Relaxed crystal structures

MgFe2O4 (R3m), relaxed in PBE:
{"group": "R3m", "cell": {"a": 5.974, "c": 14.67}, "sites": [["Mg", "3a", 0, 0, 0], ["Mg", "3a", 0, 0, 0.6213], ["Fe", "3a", 0, 0, 0.3785], ["Fe", "9b", 0.4975, 0.5025, 0.5017], ["O", "3a", 0, 0, 0.25], ["O", "3a", 0, 0, 0.7571], ["O", "9b", 0.1584, -0.1584, 0.0897], ["O", "9b", -0.1532, 0.1532, -0.0906]]}

Mn2FeSbO6 (R3), relaxed in PBE:
{"group": "R3", "cell": {"a": 5.267, "c": 14.261}, "sites": [["Mn", "3a", 0, 0, 0.36], ["Mn", "3a", 0, 0, 0.6399], ["Fe", "3a", 0, 0, 0.1447], ["Sb", "3a", 0, 0, 0.8489], ["O", "9b", 0.3157, 0.0165, 0.2484], ["O", "9b", -0.3037, -0.0095, -0.2459]]}

FeCr(BO3)2 (R-3), relaxed in PBE:
{"group": "R-3", "cell": {"a": 4.635, "c": 14.521}, "sites": [["Fe", "3a", 0, 0, 0], ["Cr", "3b", 0, 0, 0.5], ["B", "6c", 0, 0, 0.247], ["O", "18f", 0.2946, -0.0087, 0.2478]]}

NiFeAlO4 (Imma), relaxed in PBE:
{"group": "Imma", "cell": {"a": 5.791, "b": 5.825, "c": 8.257}, "sites": [["Fe", "4e", 0, 0.25, 0.1196], ["Ni", "4b", 0, 0, 0.5], ["Al", "4d", 0.25, 0.25, 0.75], ["O", "8h", 0, -0.028, 0.2536], ["O", "8i", 0.2603, 0.25, -0.0168]]}

NiFeGaO4 (Imma), relaxed in PBE:
{"group": "Imma", "cell": {"a": 5.934, "b": 5.885, "c": 8.366}, "sites": [["Fe", "4e", 0, 0.25, 0.1187], ["Ni", "4b", 0, 0, 0.5], ["Ga", "4d", 0.25, 0.25, 0.75], ["O", "8h", 0, -0.0186, 0.2565], ["O", "8i", 0.2625, 0.25, -0.0094]]}

NiFeScO4 (Imma), relaxed in PBE:
{"group": "Imma", "cell": {"a": 6.158, "b": 5.966, "c": 8.43}, "sites": [["Fe", "4e", 0, 0.25, 0.1218], ["Ni", "4b", 0, 0, 0.5], ["Sc", "4d", 0.25, 0.25, 0.75], ["O", "8h", 0, -0.0104, 0.2559], ["O", "8i", 0.2616, 0.25, 0.0014]]}

MgFeCrO4 (Imma), relaxed in PBE:
{"group": "Imma", "cell": {"a": 5.909, "b": 5.922, "c": 8.383}, "sites": [["Fe", "4e", 0, 0.25, 0.1151], ["Mg", "4b", 0, 0, 0.5], ["Cr", "4d", 0.25, 0.25, 0.75], ["O", "8h", 0, -0.0222, 0.2503], ["O", "8i", 0.2588, 0.25, -0.017]]}

LiMnFeO4 (Imma), relaxed in PBE:
{"group": "Imma", "cell": {"a": 5.769, "b": 5.743, "c": 8.264}, "sites": [["Fe", "4e", 0, 0.25, 0.1089], ["Li", "4b", 0, 0, 0.5], ["Mn", "4d", 0.25, 0.25, 0.75], ["O", "8h", 0, -0.0248, 0.2492], ["O", "8i", 0.2516, 0.25, -0.0252]]}

CaFeCrO4 (Imma), relaxed in PBE:
{"group": "Imma", "cell": {"a": 6.095, "b": 6.178, "c": 8.754}, "sites": [["Fe", "4e", 0, 0.25, 0.11], ["Ca", "4b", 0, 0, 0.5], ["Cr", "4d", 0.25, 0.25, 0.75], ["O", "8h", 0, -0.0265, 0.2405], ["O", "8i", 0.2356, 0.25, -0.0272]]}
